Relaxed structures from a DFT study of the aqueous equilibrium [Zn(H2O)6]²⁺ + P2O7⁴⁻ ⇌ [Zn(P2O7)(H2O)4]²⁻ + 2 H2O; ligand, in any protonation state: pyrophosphate

They can include metastable forms and fragments. Learned potentials proposed many of the starting structures.

A dissolved species (8 H, 11 O, 2 P and 1 Zn atoms, charge -2, singlet), relaxed in B3LYP-D4 in a continuum of water:
22
pbc="F F F"
Zn 0.174 0.419 0.464
O 1.512 -0.386 -0.867
P 1.359 -1.868 -1.262
O 2.352 -2.324 -2.298
O 1.277 -2.751 -0.017
O -0.11 -1.976 -1.999
P -1.453 -1.064 -1.719
O -1.406 -0.719 -0.218
O -2.613 -1.947 -2.1
O -1.299 0.197 -2.57
O 1.675 1.729 1.326
O 0.743 -1.081 1.918
O -1.192 1.285 1.935
O -0.266 1.985 -0.977
H 1.668 1.745 2.296
H 1.573 2.656 1.055
H -0.023 -1.383 2.43
H 0.952 -1.83 1.27
H -2.109 1.085 1.684
H -1.151 2.253 1.994
H -0.966 2.58 -0.666
H -0.699 1.396 -1.678

A dissolved species (10 H, 12 O, 2 P and 1 Zn atoms, charge -2, singlet), relaxed in B3LYP-D4 in a continuum of water:
25
pbc="F F F"
Zn 0.774 0.14 0.587
O -3.966 -2.055 -1.369
P -2.645 -1.518 -0.869
O -1.427 -2.185 -1.515
O -2.536 -1.471 0.656
O -2.641 0.048 -1.393
P -1.542 1.256 -1.298
O -0.909 1.156 0.103
O -0.489 1.009 -2.378
O -2.354 2.515 -1.485
O -0.331 -1.068 1.942
O 1.801 1.099 -1.093
O 1.136 1.768 1.996
O 2.659 -0.549 1.449
O 0.881 -1.586 -0.63
H -1.211 -1.235 1.452
H -0.568 -0.582 2.746
H 2.023 2.024 -0.905
H 0.993 1.133 -1.699
H 0.577 2.519 1.737
H 2.041 2.119 2.02
H 3.394 0.076 1.336
H 2.956 -1.365 1.015
H -0.046 -1.836 -0.997
H 1.43 -1.413 -1.408

A dissolved species (6 H, 10 O, 2 P and 1 Zn atoms, charge -2, singlet), relaxed in B3LYP-D4 in a continuum of water:
19
pbc="F F F"
Zn 0.663 -0.51 -0.27
O 0.006 1.079 -1.291
P -0.541 2.261 -0.453
O -1.156 3.346 -1.294
O 0.504 2.726 0.557
O -1.782 1.634 0.428
P -2.012 0.103 0.986
O -0.592 -0.439 1.289
O -2.862 0.249 2.217
O -2.647 -0.677 -0.162
O 2.167 0.712 0.675
O -0.641 -1.798 -1.4
O 2.17 -1.86 -0.662
H 2.347 0.443 1.589
H 1.625 1.563 0.736
H -0.573 -2.734 -1.153
H -1.511 -1.467 -1.003
H 2.928 -1.837 -0.055
H 1.907 -2.792 -0.733

A dissolved species (6 H, 10 O, 2 P and 1 Zn atoms, charge -2, singlet), relaxed in B3LYP-D4 in a continuum of water:
19
pbc="F F F"
Zn 0.969 -0.44 1.618
O -0.852 -0.029 -2.543
P -0.598 1.457 -2.001
O -1.14 2.449 -2.973
O 0.849 1.624 -1.607
O -1.514 1.504 -0.666
P -1.863 0.355 0.468
O -0.759 0.487 1.532
O -1.75 -0.976 -0.288
O -3.222 0.707 0.984
O 0.463 -2.109 0.476
O 1.901 -0.804 3.231
O 2.161 0.633 0.361
H -0.413 -1.803 0.08
H 2.908 0.136 -0.005
H 1.349 -1.325 3.832
H 1.064 -2.258 -0.272
H 1.639 1.001 -0.432
H -1.191 -0.61 -1.795

A dissolved species with 12 outer waters (32 H, 23 O, 2 P and 1 Zn atoms, charge -2, singlet), relaxed in B3LYP-D4 in a continuum of water:
58
pbc="F F F"
Zn 0.778 1.03 0.795
O 2.03 -0.008 -0.495
P 1.928 -1.53 -0.717
O 2.789 -2.008 -1.863
O 2.077 -2.288 0.592
O 0.385 -1.81 -1.217
P -0.863 -0.775 -1.171
O -0.83 -0.147 0.228
O -2.109 -1.611 -1.388
O -0.61 0.257 -2.269
O 2.25 2.504 1.268
O 1.47 -0.317 2.351
O -0.571 1.96 2.2
O 0.106 2.411 -0.803
H 2.77 2.212 2.062
H 1.855 3.356 1.508
H 0.735 -0.678 2.919
H 1.779 -1.101 1.821
H -1.354 2.249 1.667
H -0.207 2.768 2.593
H -0.778 2.705 -0.495
H -0.11 1.728 -1.49
O 1.494 -0.476 -3.971
H 2.019 -1.031 -3.358
H 0.729 -0.19 -3.421
O -3.909 0.731 -0.961
H -3.478 -0.145 -0.919
H -3.668 1.047 -1.862
O -2.569 -3.187 0.78
H -2.8 -2.46 1.391
H -2.423 -2.702 -0.071
O 4.587 0.855 -0.087
H 4.547 1.815 0.031
H 3.643 0.578 -0.194
O 5.093 -0.62 -2.447
H 5.089 0.009 -1.696
H 4.276 -1.148 -2.282
O -0.008 -3.582 1.861
H 0.684 -3.129 1.321
H -0.858 -3.468 1.376
O -2.462 2.648 0.382
H -3.062 3.402 0.483
H -2.997 1.931 -0.048
O 3.461 1.257 3.336
H 3.251 1.587 4.223
H 2.773 0.573 3.143
O -3.383 -1.479 -3.817
H -3.328 -0.518 -3.97
H -2.914 -1.586 -2.954
O -0.507 -1.568 3.694
H -1.321 -1.187 3.294
H -0.331 -2.365 3.135
O -2.62 -0.678 2.129
H -3.231 0.063 2.248
H -2.004 -0.411 1.393
O -2.778 1.323 -3.435
H -2.594 2.21 -3.777
H -1.923 0.991 -3.047
